Relaxed structures: amorphous Si82H18 at 2.319 g/cm³

A learned potential made each cell by melting and quenching, and DFT then relaxed it at 0 K.

A cell of the glass, at a fixed density (H20Si92), relaxed in r2SCAN+rVV10:
112
Lattice="12.3082 0 0 0 12.3082 0 0 0 12.3082" pbc="T T T"
Si 1.825 0.824 0.124
Si 6.26 2.059 0.347
Si 11.408 7.523 0.343
Si 3.37 11.32 0.395
Si 12.054 0.127 0.835
Si 0.793 9.099 0.846
Si 1.848 5.644 1.006
Si 9.323 8.239 0.984
Si 5.259 0.137 1.145
Si 7.9 6.357 1.094
Si 10.542 3.811 1.333
Si 8.598 11.893 1.309
Si 4.443 8.335 1.436
Si 6.644 10.587 1.449
Si 3.562 4.241 1.478
Si 11.973 5.564 1.592
Si 2.583 2.164 1.882
Si 2.304 7.704 1.896
Si 11.107 1.797 2.201
Si 7.383 2.675 2.371
Si 8.68 4.582 2.408
Si 0.238 10.785 2.381
Si 6.074 6.98 2.454
Si 3.921 10.287 2.588
Si 9.028 1.066 3.038
Si 4.348 1.208 3.049
Si 4.848 5.088 3.218
Si 9.244 8.841 3.212
Si 0.793 2.121 3.339
Si 5.665 2.998 3.865
Si 12.063 6.26 3.856
Si 5.821 10.492 3.923
Si 2.022 10.743 3.929
H 6.73 11.706 3.851
Si 7.057 8.531 4.027
Si 1.733 7.39 4.116
Si 11.124 9.967 4.056
Si 10.072 7.127 4.504
Si 8.907 5.111 4.611
Si 3.082 5.54 4.633
Si 0.703 0.239 4.718
Si 1.631 3.725 4.747
Si 3.355 0.268 4.905
Si 0.814 9.239 5.191
Si 9.054 0.639 5.328
H 4.592 7.32 5.658
Si 0.071 5.003 5.813
Si 10.401 11.169 5.851
Si 2.559 2.117 6.104
Si 6.049 2.633 6.113
H 3.553 5.435 6.051
H 5.846 5.532 6.079
Si 5.09 11.453 6.059
Si 7.286 5.216 6.239
H 3.834 9.463 6.153
H 7.697 10.127 6.23
Si 10.268 4.281 6.333
Si 7.666 8.631 6.315
Si 6.99 0.572 6.425
H 11.652 11.811 6.414
Si 10.504 2.031 6.553
H 7.159 3.655 6.742
Si 9.754 7.646 6.743
Si 0.471 1.346 6.751
Si 4.186 8.17 6.815
Si 0.882 9.343 7.526
Si 4.257 2.639 7.563
Si 1.235 5.567 7.759
Si 8.986 5.676 7.761
H 7.312 0.494 7.88
H 6.192 6.541 7.98
Si 2.3 7.623 8.029
Si 6.177 8.035 7.995
Si 9.955 10.584 8.029
H 8.49 10.49 8.078
Si 3.281 4.545 8.324
Si 4.3 11.263 8.283
H 4.246 5.677 8.414
Si 11.133 8.655 8.37
Si 0.742 0.498 8.844
Si 10.054 1.992 8.813
Si 2.011 10.9 8.899
H 5.144 10.263 9.001
H 8.618 2.344 9.072
Si 4.696 1.039 9.222
H 6.054 4.371 9.208
H 7.862 11.604 9.262
Si 10.859 12.216 9.411
H 8.453 9.31 9.528
H 6.078 1.253 9.739
Si 12.284 5.425 9.742
Si 8.829 6.522 9.957
Si 7.372 8.389 9.973
Si 11.419 3.281 10.213
Si 11.002 7.279 10.28
Si 2.521 7.922 10.338
H 3.775 1.156 10.388
Si 2.853 3.742 10.44
Si 1.175 2.09 10.519
H 5.487 6.4 10.464
Si 5.982 4.993 10.569
Si 7.788 11.503 10.733
Si 1.121 9.795 10.898
Si 1.884 5.774 11.058
Si 11.397 11.049 11.329
Si 8.075 5.015 11.477
Si 6.341 9.853 11.504
Si 4.098 9.275 11.606
Si 9.556 3.193 11.659
Si 8.235 1.182 11.886
Si 4.693 3.63 11.869
Si 9.353 10.291 12.104

A cell of the glass, at a fixed density (H20Si92), relaxed in r2SCAN+rVV10:
112
Lattice="12.3082 0 0 0 12.3082 0 0 0 12.3082" pbc="T T T"
Si 2.192 2.303 0.074
Si 11.912 7.701 0.128
Si 6.531 10.405 0.28
Si 4.698 11.779 0.347
Si 4.305 3.134 0.419
Si 10.293 3.957 0.368
Si 1.328 9.262 0.433
Si 6.309 7.165 0.538
Si 9.205 0.391 0.701
Si 5.845 1.481 0.659
Si 11.062 1.777 0.655
Si 0.384 11.357 0.733
Si 12.056 5.401 0.84
H 4.624 6.419 0.925
Si 8.087 4.089 1.035
Si 3.157 6.345 1.254
Si 10.141 8.577 1.353
Si 10.524 10.877 1.571
Si 1.59 1.006 1.963
H 8.454 1.197 2.043
Si 2.717 8.512 2.042
Si 4.226 10.328 2.188
Si 7.228 2.34 2.33
Si 3.682 4.343 2.295
Si 6.534 10.058 2.55
Si 8.251 5.623 2.741
Si 6.237 6.715 2.821
Si 11.771 1.272 2.929
H 9.663 3.326 3.056
Si 0.241 4.774 3.069
Si 1.935 3.144 3.152
Si 3.333 12.229 3.176
H 4.45 0.918 3.251
Si 9.544 7.461 3.335
H 6.518 0.76 3.416
Si 7.445 8.384 3.818
Si 11.081 11.462 3.77
Si 10.921 3.284 3.875
Si 5.106 4.998 3.921
Si 7.048 11.771 3.928
H 8.338 4.842 4.017
Si 1.797 8.409 4.108
H 9.125 1.523 4.438
Si 6.528 3.205 4.45
Si 9.146 0.047 4.711
Si 0.492 6.472 4.699
Si 0.682 10.36 4.897
H 5.641 2.151 5.018
Si 2.283 2.079 5.191
Si 2.334 12.063 5.238
Si 10.542 6.595 5.285
Si 3.819 8.053 5.355
H 3.704 2.347 5.583
Si 3.73 5.758 5.643
Si 6.261 8.129 5.748
Si 10.194 4.271 5.909
Si 6.082 11.566 6.016
Si 7.859 4.01 6.22
H 8.995 12.277 6.172
Si 1.605 5.31 6.382
H 11.882 0.111 6.597
H 6.54 0.551 6.592
H 10.169 10.68 6.596
Si 6.908 6.066 6.785
Si 3.946 11.358 6.814
Si 1.245 3.071 6.92
Si 3.15 9.212 7.239
Si 0.796 9.651 7.161
Si 6.976 9.818 7.218
H 9.244 1.16 7.332
Si 9.875 7.633 7.257
Si 9.3 9.82 7.44
Si 4.84 5.606 7.617
Si 11.429 3.29 7.719
H 6.906 1.506 7.831
Si 0.221 11.807 7.808
H 1.451 0.316 8.027
Si 6.989 2.946 8.169
Si 11.901 7.952 8.212
Si 9.981 1.654 8.52
Si 1.046 6.253 8.463
Si 4.388 7.678 8.522
Si 8.009 7.04 8.558
H 7.944 11.986 8.639
Si 2.598 2.768 8.789
Si 4.804 3.593 8.757
Si 4.791 12.073 8.947
H 4.793 1.259 9.012
Si 6.378 8.714 9.249
H 2.244 4.044 9.502
Si 11.022 12.186 9.522
Si 12.108 4.577 9.588
Si 9.891 10.217 9.72
Si 2.584 7.368 9.85
Si 6.982 11.804 9.774
Si 8.526 2.801 9.912
Si 11.62 8.791 10.341
Si 2.015 1.134 10.432
H 0.43 9.794 10.38
Si 9.981 4.538 10.487
Si 8.51 6.237 10.631
Si 3.393 11.583 10.697
Si 7.932 9.903 10.849
Si 4.774 4.438 10.912
Si 2.913 9.317 11.065
Si 12.248 0.538 11.316
Si 7.599 1.165 11.378
Si 2.861 5.703 11.374
Si 5.231 8.758 11.51
Si 1.063 4.243 11.605
Si 6.77 5.183 11.733
Si 8.426 7.981 12.176

A cell of the glass, at a fixed density (H20Si91), relaxed in r2SCAN+rVV10:
111
Lattice="12.2638 0 0 0 12.2638 0 0 0 12.2638" pbc="T T T"
Si 11.758 9.498 0.152
Si 6.849 5.009 0.285
H 0.814 5.32 0.28
Si 5.845 10.473 0.31
Si 4.277 12.117 0.432
Si 5.292 6.764 0.503
Si 8.818 8.006 0.62
Si 1.441 8.394 0.566
Si 10.27 6.136 0.743
H 11.537 3.468 0.809
H 0.637 12.164 0.817
H 3.008 11.565 1.003
Si 0.319 6.428 1.144
Si 0.668 3.128 1.212
Si 8.976 2.409 1.57
Si 5.032 1.652 1.723
Si 8.704 4.702 1.728
H 2.852 5.117 1.665
Si 9.148 11.544 1.71
Si 10.114 9.484 1.826
Si 6.964 7.711 1.934
H 0.639 1.93 2.063
H 1.292 4.145 2.062
Si 3.721 6.233 2.131
H 11.721 0.831 2.397
H 0.763 6.133 2.529
Si 2.749 8.327 2.478
Si 6.148 9.799 2.501
Si 7.113 1.367 2.68
H 1.818 10.991 2.706
H 2.296 0.799 2.809
Si 10.315 0.98 2.811
H 11.431 4.6 2.777
Si 3.266 1.836 3.236
H 2.642 3.182 3.282
H 11.848 10.944 3.412
Si 7.538 11.444 3.36
Si 5.053 5.47 3.843
Si 7.219 6.387 3.814
Si 4.351 9.613 3.938
Si 0.961 10.615 3.857
H 3.769 10.989 4.022
Si 11.12 5.09 4.136
Si 9.901 8.975 4.169
Si 8.799 4.629 4.304
Si 1.244 8.331 4.252
Si 7.59 2.616 4.584
H 1.488 1.375 4.748
Si 11.457 7.338 4.751
Si 5.541 3.497 4.946
H 1.319 11.454 5.032
Si 10.648 0.753 5.166
Si 7.852 8.196 5.191
Si 4.191 1.67 5.337
H 5.01 0.443 5.589
Si 0.32 4.087 5.648
Si 3.145 8.359 5.57
Si 0.376 1.77 5.652
Si 6.189 9.779 5.672
Si 10.19 10.78 5.685
Si 7.86 11.369 5.69
Si 4.158 6.239 5.831
Si 7.514 1.273 6.536
Si 2.446 4.761 6.456
Si 8.241 5.081 6.585
Si 5.941 4.921 6.726
Si 11.072 7.046 7.053
Si 8.761 7.239 7.147
Si 9.672 1.442 7.213
Si 3.16 2.606 7.189
Si 2.933 9.676 7.436
Si 11.544 4.83 7.57
Si 11.456 10.651 7.682
Si 1.293 1.396 7.762
Si 5.22 9.801 7.762
Si 9.588 3.658 7.874
Si 1.408 11.358 8.031
Si 2.143 5.821 8.502
Si 11.933 8.579 8.536
Si 6.478 1.304 8.676
Si 1.915 8.119 8.829
Si 5.754 4.301 8.91
Si 10.035 12.056 8.891
Si 4.416 2.279 9.121
Si 4.335 6.097 9.136
Si 7.708 7.253 9.243
Si 5.557 8.041 9.174
Si 6.01 11.363 9.234
Si 0.413 4.696 9.615
Si 0.519 2.337 9.797
Si 8.242 10.881 9.984
Si 9.415 4.149 10.135
Si 7.412 5.187 10.285
Si 2.005 11.117 10.316
Si 4.086 0.051 10.364
Si 11.095 0.92 10.635
Si 10.98 8.154 10.561
Si 8.753 8.713 10.648
Si 10.939 5.78 10.779
Si 2.625 8.906 10.902
Si 7.239 1.583 10.989
Si 3.84 3.425 11.115
Si 3.701 5.703 11.277
Si 4.96 8.681 11.339
Si 9.406 2.268 11.52
Si 1.906 2.358 11.678
H 2.358 6.182 11.667
Si 0.183 11.633 11.763
Si 7.727 11.791 12.051
H 2.294 1.024 12.202
Si 5.779 2.968 12.254

A cell of the glass, at a fixed density (H20Si91), relaxed in r2SCAN+rVV10:
111
Lattice="12.2638 0 0 0 12.2638 0 0 0 12.2638" pbc="T T T"
Si 9.73 10.27 0.039
Si 4.024 2.846 0.06
H 5.659 0.304 0.326
H 6.912 10.46 0.27
Si 11.937 10.463 0.605
Si 3.694 10.469 0.765
Si 5.903 11.268 1.013
H 7.85 0.433 1.067
Si 3.639 8.179 1.065
Si 11.711 8.205 1.09
Si 1.53 7.069 1.28
Si 6.746 4.132 1.391
Si 4.512 4.723 1.39
H 0.185 2.525 1.564
Si 10.959 2.667 1.564
Si 10.499 4.953 1.741
Si 3.187 1.77 1.975
Si 7.666 7.892 1.976
Si 9.634 9.101 1.982
Si 8.309 5.538 2.17
Si 2.519 11.799 2.317
H 9.598 0.05 2.498
Si 5.418 8.257 2.619
Si 0.357 11.019 2.748
Si 1.229 5.672 3.057
Si 10.241 1.218 3.185
Si 6.82 2.918 3.331
Si 2.11 3.504 3.261
Si 6.291 11.735 3.283
Si 5.016 1.396 3.394
Si 4.072 4.649 3.696
Si 11.32 5.751 3.738
Si 7.741 6.62 4.092
Si 4.529 6.85 4.121
Si 1.25 9.305 4.096
Si 10.199 9.816 4.053
Si 5.259 9.922 4.182
Si 12.098 0.466 4.318
Si 2.263 7.244 4.345
Si 3.101 10.722 4.344
Si 9.931 7.494 4.397
H 8.735 10.044 4.402
Si 8.623 2.127 4.499
Si 0.895 2.572 5.015
Si 7.663 0.134 5.085
Si 5.695 3.84 5.105
Si 11.549 4.254 5.497
Si 4.615 1.891 5.638
Si 11.266 11.355 5.981
Si 0.163 9.362 6.126
Si 9.537 3.381 6.226
Si 5.11 7.203 6.313
Si 5.976 9.297 6.283
Si 9.049 11.284 6.546
Si 2.615 2.394 6.62
Si 2.834 7.237 6.62
Si 9.39 7.33 6.615
Si 3.035 11.176 6.615
Si 6.146 0.624 6.778
Si 6.275 5.316 6.773
Si 8.141 9.203 6.96
Si 8.524 5.29 7.186
Si 2.079 9.276 7.418
Si 12.088 5.477 7.45
Si 11.441 7.753 7.452
Si 5.103 10.991 7.584
Si 1.886 0.544 7.721
Si 11.872 0.486 7.746
H 6.929 1.409 7.767
H 8.864 12.068 7.812
Si 1.998 5.654 8.024
Si 10.417 2.251 8.079
Si 3.251 3.765 8.436
Si 5.334 4.705 8.777
H 9.361 1.664 8.956
H 7.301 2.403 9.034
Si 11.184 4.16 9.158
Si 7.84 9.484 9.208
H 4.486 0.863 9.296
Si 11.643 9.08 9.381
H 7.582 10.944 9.416
Si 8.963 4.958 9.45
Si 11.424 11.413 9.515
Si 3.048 0.644 9.685
Si 1.689 9.079 9.705
Si 7.062 3.621 9.858
Si 2.289 6.888 9.93
Si 5.001 10.565 9.882
Si 4.613 6.604 9.953
H 10.042 11.683 10.008
Si 6.01 8.496 10.311
Si 2.595 2.768 10.462
Si 9.644 8.814 10.499
H 5.738 11.641 10.589
H 7.651 0.15 10.835
Si 0.553 3.765 10.842
Si 2.799 10.828 10.875
H 10.904 1.275 10.964
Si 9.015 6.651 10.991
H 9.759 3.376 11.169
Si 0.653 11.779 11.291
Si 0.993 5.908 11.567
Si 9.98 2.061 11.821
H 0.836 0.883 11.859
Si 6.37 2.761 11.87
H 12.14 3.062 11.945
Si 7.895 1.062 11.981
Si 7.055 7.292 12.098
H 8.987 11.516 12.075
Si 11.015 6.356 12.157
Si 4.89 6.513 12.243

A cell of the glass, at a fixed density (H20Si91), relaxed in r2SCAN+rVV10:
111
Lattice="12.2638 0 0 0 12.2638 0 0 0 12.2638" pbc="T T T"
Si 0.371 6.758 0.07
Si 11.361 8.775 0.072
Si 0.178 10.849 0.251
Si 8.991 6.152 0.384
Si 1.499 2.85 0.453
Si 7.608 11.721 0.582
Si 2.332 10.134 0.852
Si 6.937 3.331 1.093
Si 9.555 8.218 1.343
Si 1.354 5.081 1.406
Si 4.675 3.324 1.518
Si 3.677 5.476 1.511
Si 6.212 8.199 1.505
H 4.776 8.539 1.609
Si 11.44 0.015 1.742
Si 10.192 1.986 1.66
Si 7.984 1.384 1.847
Si 7.829 9.796 1.846
Si 3.998 11.519 1.775
Si 1.433 8.298 1.93
Si 8.011 5.029 2.165
Si 0.89 1.521 2.265
H 4.917 10.718 2.653
H 2.416 7.655 2.863
H 1.904 3.708 3.074
Si 10.608 7.139 3.088
Si 2.763 0.595 3.247
Si 11.594 2.987 3.246
Si 12.03 5.298 3.157
Si 6.969 6.881 3.236
Si 10.709 10.888 3.441
Si 12.02 8.928 3.458
Si 4.284 2.298 3.637
Si 3.987 5.945 3.719
H 4.83 8.89 3.762
Si 8.416 10.652 3.913
Si 7.823 0.713 4.075
Si 2.866 3.997 4.194
Si 8.273 4.504 4.39
Si 8.873 6.771 4.522
Si 6.034 5.315 4.626
Si 3.979 8.114 4.702
H 9.017 1.311 4.761
Si 1.679 11.739 5.021
Si 5.875 1.503 5.113
Si 11.589 12.1 5.146
H 4.518 10.853 5.199
Si 11.26 2.137 5.342
H 6.54 8.656 5.29
Si 0.178 6.01 5.397
Si 0.387 8.346 5.622
Si 2.349 9.544 5.64
Si 7.789 9.32 5.749
H 4.796 7.911 5.937
Si 9.616 3.612 6.039
Si 1.695 4.425 6.043
Si 5.129 11.836 6.145
Si 9.178 7.545 6.703
Si 5.351 5.077 6.818
Si 0.671 2.606 6.896
Si 10.687 5.547 6.878
H 3.036 9.775 6.943
Si 1.822 0.648 7.018
Si 6.041 2.868 7.016
Si 10.918 9.071 7.01
H 2.953 6.958 7.219
Si 7.018 10.984 7.168
Si 10.654 11.422 7.154
Si 3.142 5.488 7.389
Si 8.665 0.356 7.617
Si 8.254 2.714 7.627
Si 3.832 0.186 7.95
H 0.978 10.374 7.999
H 2.266 8.594 8.214
Si 0.354 11.693 8.344
H 5.063 7.689 8.488
Si 5.897 6.444 8.551
Si 8.145 6.684 8.617
Si 4.919 1.988 8.839
H 3.63 11.267 8.834
Si 0.338 3.347 9.057
Si 10.885 4.892 9.186
Si 11.574 8.634 9.166
Si 8.636 4.358 9.306
Si 2.178 4.747 9.384
H 11.202 7.201 9.445
Si 6.681 10.236 9.369
Si 1.627 8.65 9.546
Si 7.941 12.189 9.746
Si 7.987 8.418 10.167
Si 3.918 3.523 10.269
Si 6.433 1.506 10.493
Si 5.55 5.351 10.582
Si 10.004 9.499 10.621
Si 0.85 11.986 10.582
Si 1.948 6.666 10.654
Si 2.607 10.36 10.804
Si 4.919 10.534 10.846
Si 0.287 2.003 10.948
H 9.36 2.462 11.032
Si 7.189 3.658 11.041
Si 9.415 11.628 11.34
H 10.509 0.372 11.362
Si 10.846 5.27 11.527
Si 10.583 2.879 11.815
Si 3.972 6.601 11.773
Si 7.004 7.046 11.83
H 4.383 8.022 11.823
H 5.314 9.55 11.912
Si 5.288 0.175 12.147
Si 3.625 2.137 12.103

A cell of the glass, at a fixed density (H20Si91), relaxed in r2SCAN+rVV10:
111
Lattice="12.2638 0 0 0 12.2638 0 0 0 12.2638" pbc="T T T"
Si 11.298 11.942 0.236
Si 5.012 0.466 0.452
H 2.957 8.024 0.554
Si 8.886 8.516 0.679
H 3.554 9.948 0.747
Si 7.301 12.092 0.836
Si 2.481 3.538 0.941
Si 6.975 9.846 0.941
Si 3.135 11.374 0.864
Si 5.8 4.08 1.115
Si 10.571 9.986 1.272
H 1.41 9.325 1.446
Si 0.249 3.123 1.535
Si 5.471 6.346 1.459
Si 4.335 2.39 1.631
Si 3.382 7.248 1.744
Si 10.135 5.489 1.905
Si 7.723 3.126 2.003
Si 11.855 0.948 2.084
Si 12.248 6.508 2.089
Si 0.156 8.837 2.087
Si 2.077 5.446 2.163
Si 8.901 7.268 2.66
Si 7.772 0.966 2.751
Si 6.274 9.399 3.143
Si 2.905 11.803 3.154
Si 6.672 7.111 3.276
Si 9.966 0.798 3.392
Si 9.192 4.079 3.477
Si 9.928 10.741 3.498
Si 3.511 1.738 3.643
H 2.394 5.191 3.61
H 4.86 4.276 3.697
Si 0.089 3.757 3.853
Si 3.17 8.022 3.944
Si 0.738 12.09 3.876
Si 12.042 9.997 4.069
Si 4.243 10.11 4.051
Si 12.048 6.054 4.34
H 4.235 7.094 4.463
Si 8.029 9.973 4.603
Si 9.968 7.014 4.724
Si 10.543 2.583 4.761
Si 7.203 0.799 4.949
Si 1.856 2.729 4.982
Si 5.08 1.443 5.219
Si 5.121 4.3 5.171
Si 8.519 5.254 5.395
Si 1.413 7.3 5.391
Si 6.373 6.265 5.458
Si 7.094 3.023 5.619
Si 0.477 1.094 5.904
Si 9.079 8.571 6.125
Si 0.416 9.252 6.134
Si 4.442 9.82 6.305
Si 3.121 4.098 6.393
Si 7.561 11.35 6.439
Si 10.161 4.032 6.548
H 11.422 4.838 6.554
H 10.298 0.242 6.773
Si 5.502 7.827 7.037
Si 4.189 0.864 7.197
Si 2.183 6.071 7.192
Si 2.283 10.085 7.173
Si 2.016 0.087 7.434
Si 10.77 9.415 7.453
Si 9.597 11.497 7.633
Si 5.53 11.291 7.816
Si 7.433 2.741 7.922
Si 7.564 8.373 7.935
Si 4.149 2.964 8.134
H 11.65 0.161 8.493
Si 9.71 2.95 8.508
Si 3.787 7.113 8.502
H 12.005 4.577 8.58
H 8.41 5.352 8.563
Si 0.359 5.925 8.686
H 0.492 2.295 8.816
Si 10.883 7.534 8.892
Si 6.554 0.877 8.994
Si 11.497 1.526 9.053
Si 5.994 4.145 9.07
Si 8.709 6.721 9.051
Si 2.737 9.065 9.209
Si 8.492 12.009 9.633
H 9.743 3.909 9.655
H 12.083 10.005 9.675
Si 2.39 0.204 9.779
Si 7.814 9.791 9.821
Si 4.319 10.654 9.85
Si 3.088 2.384 10.031
Si 4.738 5.771 10.133
H 11.064 7.945 10.313
H 9.069 9.237 10.43
H 11.39 1.272 10.512
Si 0.92 9.577 10.593
Si 5.157 1.536 10.725
H 11.948 3.141 10.795
Si 1.09 5.681 10.872
Si 2.973 4.403 11.111
Si 6.475 3.345 11.237
Si 5.92 9.391 11.179
Si 8.403 6.763 11.35
H 0.389 8.569 11.536
Si 6.071 7.037 11.58
Si 1.268 11.599 11.63
Si 9.175 0.576 11.721
H 1.376 6.89 11.674
Si 11.802 4.228 11.799
Si 9.606 4.871 12.031
Si 8.565 2.815 12.097
